Relaxed point defects in HgAg3TeAsO4 (P213)

Each is one defect in a periodic cell, named by the atoms that it adds and removes. Nearby atoms may have rearranged, and its site needn't be the most stable one. Unless it was free, the lattice is the bulk crystal's, which may come from another functional.

One Ag vacancy (Ag23As8Hg8O32Te8, net moment 0.8 μB), relaxed in r2SCAN:
79
Lattice="-8.8042 -8.8042 0 0 8.8042 8.8042 -8.8042 0 -8.8042" pbc="T T T"
O -11.11 -2.111 -6.697
O -15.272 -6.514 -6.499
O -13.374 -4.401 -6.411
Te -7.375 -1.383 -5.884
As -14.326 -5.541 -5.549
Ag -11.348 -4.21 -5.301
O -13.191 -6.402 -4.589
Ag -9.742 -1.819 -4.562
O -15.201 -4.586 -4.425
O -10.825 0.185 -4.369
Hg -8.706 4.219 -4.34
Ag -14.102 -2.555 -4.216
O -8.72 1.974 -4.108
Ag -6.978 0.064 -3.575
As -9.924 1.132 -3.257
Te -11.671 -2.892 -2.849
Ag -12.988 -5.317 -2.542
O -9.007 -0.04 -2.387
O -10.906 -6.721 -2.315
O -10.907 2.084 -2.301
O -15.498 -2.289 -2.082
O -6.725 -2.313 -2.124
O -8.632 -4.4 -1.994
O -8.638 4.467 -2.009
Ag -4.675 -0.943 -1.88
Ag -13.377 -0.921 -1.843
Te -5.885 1.525 -1.482
As -7.657 -3.276 -1.14
As -7.656 5.554 -1.125
Ag -10.669 4.238 -0.952
Ag -10.631 -4.606 -0.814
O -8.77 -2.406 -0.166
Ag -12.284 1.853 -0.168
Hg -8.883 -0.098 -0.104
Ag -3.448 1.866 -0.146
O -8.75 6.427 -0.131
O -6.77 -4.231 -0.026
O -11.193 -0.186 0.022
O -2.332 -0.169 0.048
O -6.776 4.578 -0.022
Hg -4.47 -4.301 0.095
Hg -4.464 4.476 0.118
O -13.183 -2.026 0.189
O -4.355 -1.993 0.167
Ag -7.887 2.545 0.169
Ag -7.854 -6.273 0.282
Ag -6.257 0.162 0.931
Ag -15.104 0.21 0.991
As -12.069 -1.141 1.144
As -3.237 -1.13 1.139
Te -10.299 2.926 1.496
Te -1.433 2.763 1.569
Ag -9.008 -3.53 1.845
Ag -8.925 5.338 1.894
O -13.032 -0.013 2.003
O -4.206 -0.01 2.006
O -11.111 -2.093 2.114
O -6.51 2.317 2.307
O -4.574 4.38 2.421
Ag -8.644 0.903 2.533
Te -7.3 -1.529 2.898
As -5.554 3.267 3.281
Ag -2.517 4.532 3.462
Ag -9.714 -1.903 4.252
Hg -13.114 0.107 4.31
Hg -4.306 0.075 4.318
O -4.461 2.379 4.257
O -10.819 0.164 4.401
O -6.425 4.247 4.387
Hg -8.733 4.33 4.522
Ag -5.399 6.315 4.485
O -8.841 2.017 4.56
Ag -6.943 -0.177 5.316
As -9.948 1.127 5.523
Te -2.97 5.897 5.863
Ag -4.253 3.464 6.284
O -8.985 0.005 6.384
Te -5.933 1.487 7.34
Hg -0.045 8.739 8.733
